Relaxed crystal structures

Na6FeCl8 (Fm-3m), relaxed in r2SCAN+U:
{"group": "Fm-3m", "cell": {"a": 11.142}, "sites": [["Na", "24d", 0, 0.25, 0.25], ["Fe", "4a", 0, 0, 0], ["Cl", "8c", 0.25, 0.25, 0.25], ["Cl", "24e", 0.2266, 0, 0]]}

NaFeCl4 (P212121), relaxed in r2SCAN+U:
{"group": "P2_12_12_1", "cell": {"a": 10.262, "b": 9.839, "c": 6.255}, "sites": [["Na", "4a", 0.1123, 0.2153, 0.6906], ["Fe", "4a", 0.038, 0.4918, 0.2141], ["Cl", "4a", 0.0349, 0.4941, 0.5693], ["Cl", "4a", 0.1493, 0.3128, 0.1053], ["Cl", "4a", 0.3395, 0.0121, 0.9237], ["Cl", "4a", 0.3706, 0.3223, 0.5776]]}

FeCl2 (Pnnm), relaxed in r2SCAN+U:
{"group": "Pnnm", "cell": {"a": 5.901, "b": 5.731, "c": 3.765}, "sites": [["Fe", "2a", 0, 0, 0], ["Cl", "4g", 0.3207, 0.2807, 0]]}

FeICl (I212121), relaxed in r2SCAN+U:
{"group": "I2_12_12_1", "cell": {"a": 5.881, "b": 6.439, "c": 11.273}, "sites": [["Fe", "4c", 0, 0.25, 0.1193], ["I", "4a", 0.2568, 0, 0.25], ["Cl", "4b", 0.25, 0.4396, 0]]}

Mn2FeCl6 (Pnnm), relaxed in r2SCAN:
{"group": "Pnnm", "cell": {"a": 6.01, "b": 5.786, "c": 11.158}, "sites": [["Fe", "2a", 0, 0, 0], ["Mn", "4e", 0, 0, 0.332], ["Cl", "4g", 0.3208, 0.2713, 0], ["Cl", "8h", 0.3269, 0.2771, 0.336]]}

Mn2FeBr3Cl3 (Pmn21), relaxed in r2SCAN+U:
{"group": "Pmn2_1", "cell": {"a": 11.415, "b": 6.38, "c": 6.021}, "sites": [["Fe", "2a", 0, 0.2611, 0], ["Mn", "4b", 0.3336, 0.2676, 0.0026], ["Br", "2a", 0, 0.9106, 0.2576], ["Br", "4b", 0.3354, 0.9058, 0.2589], ["Cl", "2a", 0, 0.5797, 0.7271], ["Cl", "4b", 0.3371, 0.5834, 0.7218]]}

Mn2FeCl6 (Pnnm), relaxed in r2SCAN+U:
{"group": "Pnnm", "cell": {"a": 6.081, "b": 5.826, "c": 11.29}, "sites": [["Fe", "2a", 0, 0, 0], ["Mn", "4e", 0, 0, 0.3322], ["Cl", "4g", 0.3253, 0.27, 0], ["Cl", "8h", 0.3308, 0.2756, 0.3359]]}

Mn2FeCl6 (Pnnm), relaxed in HSE06:
{"group": "Pnnm", "cell": {"a": 6.048, "b": 5.877, "c": 11.277}, "sites": [["Fe", "2a", 0, 0, 0], ["Mn", "4e", 0, 0, 0.3324], ["Cl", "4g", 0.3152, 0.2821, 0], ["Cl", "8h", 0.3206, 0.2883, 0.3358]]}

Mn4FeCl10 (Pnnm), relaxed in r2SCAN:
{"group": "Pnnm", "cell": {"a": 6.047, "b": 5.809, "c": 18.616}, "sites": [["Fe", "2a", 0, 0, 0], ["Mn", "4e", 0, 0, 0.1985], ["Mn", "4e", 0, 0, 0.4001], ["Cl", "4g", 0.3209, 0.2712, 0], ["Cl", "8h", 0.3274, 0.275, 0.2], ["Cl", "8h", 0.3271, 0.2769, 0.4021]]}

MnFeCl4 (P21212), relaxed in r2SCAN:
{"group": "P2_12_12", "cell": {"a": 5.962, "b": 5.763, "c": 7.432}, "sites": [["Mn", "2a", 0, 0, 0.1263], ["Fe", "2a", 0, 0, 0.6241], ["Cl", "4c", 0.3253, 0.2792, 0.1294], ["Cl", "4c", 0.319, 0.2746, 0.621]]}

NiMnFeCl6 (Pnn2), relaxed in r2SCAN:
{"group": "Pnn2", "cell": {"a": 5.911, "b": 5.696, "c": 10.935}, "sites": [["Fe", "2a", 0, 0, 0], ["Mn", "2a", 0, 0, 0.3314], ["Ni", "2a", 0, 0, 0.6674], ["Cl", "4c", 0.3237, 0.2777, 0.0054], ["Cl", "4c", 0.3302, 0.2845, 0.3302], ["Cl", "4c", 0.3187, 0.2718, 0.6645]]}

Mn2FeCl6 (P42/mnm), relaxed in r2SCAN+U:
{"group": "P4_2/mnm", "cell": {"a": 5.971, "c": 11.342}, "sites": [["Fe", "2a", 0, 0, 0], ["Mn", "4e", 0, 0, 0.3321], ["Cl", "4f", 0.2984, 0.2984, 0], ["Cl", "8j", 0.3039, 0.3039, 0.3359]]}

Mn2FeCl6 (C2/m), relaxed in r2SCAN+U:
{"group": "C2/m", "cell": {"a": 6.4, "b": 10.994, "c": 6.455, "beta": 109.55}, "sites": [["Fe", "2a", 0, 0, 0], ["Mn", "4g", 0, 0.3335, 0], ["Cl", "4i", 0.7472, 0, 0.2274], ["Cl", "8j", 0.2406, 0.1632, 0.2276]]}

Mn2FeCl6 (Pbcn), relaxed in r2SCAN+U:
{"group": "Pbcn", "cell": {"a": 17.35, "b": 7.119, "c": 6.346}, "sites": [["Fe", "4c", 0, 0.1358, 0.25], ["Mn", "8d", 0.335, 0.145, 0.2427], ["Cl", "8d", 0.0846, 0.3791, 0.4127], ["Cl", "8d", 0.421, 0.3859, 0.4198], ["Cl", "8d", 0.754, 0.3843, 0.4282]]}
